Relaxed surfaces of CsLa12Zn6Ge5AsO13 (Pm)

Miller indices refer to the conventional cell with roughly a = 7.2 Å, b = 4.1 Å, c = 50.8 Å, beta = 92.7°. A slab's termination, or an adsorbate's site, needn't be the most stable one. Unless it was free, the lattice is the bulk crystal's, which may come from another functional.

A (015) slab (6 As, 6 Cs, 30 Ge, 72 La, 78 O and 36 Zn atoms), relaxed in r2SCAN with the first 96 atoms held:
228
Lattice="7.1668 0 0 -2.3527 54.7633 0 0 0 29.2522" pbc="T T F"
La 6.574 0.507 12.278
As 5.364 6.179 12.358
Zn 2.945 6.31 12.412
O 4.176 1.033 12.493
O 0.635 17.792 12.628
Zn 1.87 12.516 12.71
As 6.618 12.645 12.762
La 1.828 23.579 12.755
O 4.218 34.588 12.778
La 5.412 18.349 12.855
Ge 3.021 29.367 12.882
Zn 5.411 29.367 12.882
La 5.411 40.375 12.905
O 0.638 51.385 12.928
O 4.215 24.146 12.986
La 1.827 35.154 13.009
Ge -0.562 46.163 13.032
Zn 1.827 46.161 13.031
O 0.634 40.942 13.136
La -1.762 51.921 13.147
O 6.558 2.699 13.173
La 4.165 3.245 13.396
Cs 0.58 9.039 13.526
La 4.198 14.788 13.637
O 1.828 25.798 13.661
O 3.04 53.197 13.668
Zn 0.632 20.579 13.766
Ge 3.023 20.579 13.766
La 0.633 31.586 13.788
O -1.757 42.594 13.811
O 1.815 15.372 13.876
La 4.216 26.365 13.892
Ge -0.561 37.374 13.915
Zn 4.217 37.374 13.915
La 4.217 48.381 13.937
O 5.409 32.153 14.019
La 0.633 43.161 14.042
O 1.825 48.945 14.168
La 0.633 54.47 14.187
Ge 1.82 5.454 14.298
Zn 6.626 5.505 14.319
O 0.604 0.268 14.417
O 4.214 17.003 14.542
Zn 5.356 11.756 14.635
Ge 2.995 11.806 14.656
La 5.41 22.797 14.671
O 0.635 33.805 14.694
La 1.825 17.584 14.779
Ge -0.562 28.584 14.798
Zn 1.827 28.584 14.798
La 1.827 39.593 14.821
O 4.212 50.588 14.838
O 0.632 23.363 14.902
La 5.411 34.372 14.925
Zn -1.756 45.378 14.947
Ge 3.021 45.381 14.948
O 3.002 1.891 15.079
O 4.217 40.159 15.052
La 1.833 51.135 15.062
La 0.616 2.473 15.317
Cs 4.235 8.221 15.428
La 0.65 14.012 15.556
O 5.411 25.016 15.577
O -0.578 52.418 15.586
Ge -0.562 19.793 15.681
Zn 4.217 19.794 15.681
La 4.217 30.804 15.705
O 1.827 41.812 15.727
O 5.422 14.565 15.782
La 0.632 25.582 15.808
Zn 0.633 36.591 15.831
Ge 3.023 36.591 15.831
O 1.826 31.37 15.936
La 0.632 47.604 15.856
La 4.217 42.378 15.958
O -1.755 48.162 16.084
La 4.221 53.706 16.111
As 5.364 4.614 16.191
Zn 2.945 4.745 16.245
O 1.823 54.231 16.326
Zn 1.87 10.951 16.542
O 0.635 16.227 16.461
As 6.618 11.08 16.595
La 1.828 22.014 16.588
O 4.218 33.023 16.611
La 5.412 16.784 16.688
Ge 3.021 27.802 16.715
Zn 5.411 27.802 16.715
La 5.411 38.81 16.738
O 4.215 22.581 16.819
La 1.827 33.589 16.842
O 0.638 49.82 16.761
Ge -0.562 44.598 16.865
Zn 1.827 44.596 16.864
O 0.634 39.377 16.969
La -1.762 50.356 16.98
La 0.32 50.838 8.402
O -1.861 51.321 8.634
Cs 0.855 10.421 8.676
As 6.407 14.303 8.71
Ge 2.831 31.141 8.759
Ge -0.73 47.911 8.88
La 2.087 25.092 9.131
Zn 1.453 13.895 9.175
Zn 5.079 30.741 9.163
La -1.5 41.899 9.289
Zn 1.527 47.583 9.339
O 0.353 52.919 9.283
O 4.24 25.657 9.351
O 0.656 42.471 9.508
Ge 3.187 22.259 9.637
La -1.956 53.403 9.616
Ge -0.396 39.081 9.795
La 4.163 16.26 9.992
Zn 0.926 21.936 10.101
O 2.057 27.111 10.135
La 0.594 33.086 10.134
La 4.214 49.837 10.133
Ge 2.066 7.073 10.181
La 4.206 27.825 10.179
Zn 4.508 38.74 10.243
O 1.797 50.505 10.216
O 1.965 16.825 10.285
O -1.53 43.939 10.279
La 0.63 44.624 10.341
O 3.102 54.407 10.29
O 5.571 33.632 10.456
La 2.937 1.093 10.613
O 0.721 1.67 10.603
Zn 5.485 13.221 10.639
Zn 1.905 30.077 10.729
Zn -0.142 6.965 10.83
Ge 3.072 13.323 10.779
La 5.407 24.31 10.891
Ge -0.527 30.124 10.91
Zn -1.68 46.866 10.909
O 4.126 18.365 10.956
La 1.938 18.985 11.015
O 0.621 24.875 11.007
La 1.823 41.105 11.042
O 0.554 35.194 11.1
Ge 3.055 46.94 11.052
O 4.232 51.986 11.125
Cs 4.361 9.755 11.236
La 5.522 35.788 11.173
O 4.205 41.692 11.158
La 1.853 52.652 11.247
O 2.851 3.191 11.498
La 0.727 3.891 11.485
La 0.626 15.565 11.724
Zn 4.155 21.274 11.657
Ge -0.599 21.374 11.819
O 5.432 26.549 11.822
Zn 0.576 38.067 11.806
O -0.606 53.988 11.849
La 4.211 32.363 11.855
O 5.409 16.071 11.993
La 0.645 27.137 11.965
Ge 2.989 38.186 11.969
O 1.848 43.359 11.971
La 0.604 49.155 12.039
O 1.821 32.877 12.146
La 4.233 43.936 12.126
O -1.741 49.681 12.267
O 6.547 1.176 17.018
La 4.202 1.702 17.176
Cs 0.468 7.47 17.52
La 4.204 13.282 17.45
O 1.824 24.315 17.52
O 3.09 51.661 17.462
La 0.642 30.019 17.605
O 1.82 13.824 17.662
Ge 2.981 19.023 17.669
La 4.221 24.84 17.717
O -1.734 41.083 17.694
La 4.092 46.957 17.731
Zn 0.56 19.09 17.774
O 5.418 30.583 17.789
Ge -0.601 35.809 17.821
La 0.639 41.637 17.837
O 1.953 47.64 17.771
Zn 4.145 35.871 17.928
La 0.604 52.956 17.985
O -1.75 53.651 18.137
Ge 1.727 3.981 18.221
Zn 4.93 10.273 18.177
Zn 6.49 4.005 18.259
O 4.187 15.495 18.434
La 5.453 21.335 18.392
O 0.453 22.048 18.459
La 1.858 38.123 18.542
La 1.809 16.083 18.575
O 0.62 32.256 18.589
O 4.012 38.846 18.593
Zn 5.116 44.014 18.607
O 4.082 49.173 18.639
La 1.872 49.727 18.644
Zn 1.724 27.073 18.7
La 5.402 32.837 18.713
Ge 2.706 10.12 18.807
Ge -0.688 26.959 18.788
O 3.037 0.37 19.013
Ge 2.832 43.736 18.996
O -0.665 51.227 18.975
La 0.608 1.027 19.105
La 0.649 12.554 19.217
O 5.43 23.517 19.228
O 5.654 13.254 19.297
Zn 4.486 18.396 19.384
La 0.416 24.086 19.423
La 4.23 29.286 19.357
O 1.827 40.307 19.382
O 2.051 29.979 19.474
Zn 0.912 35.177 19.536
La 3.969 40.877 19.567
La 4.401 52.227 19.617
Ge -0.403 18.092 19.809
Zn 3.202 3.272 19.873
Ge 3.188 34.864 19.963
O 2.075 52.711 20.013
Cs 3.988 6.728 20.067
O 0.672 14.679 20.119
As 5.478 2.917 20.228
O 4.248 31.441 20.237
La 5.673 15.266 20.302
La 2.093 32.022 20.443
O 4.289 54.342 20.601
La 4.461 0.006 20.832
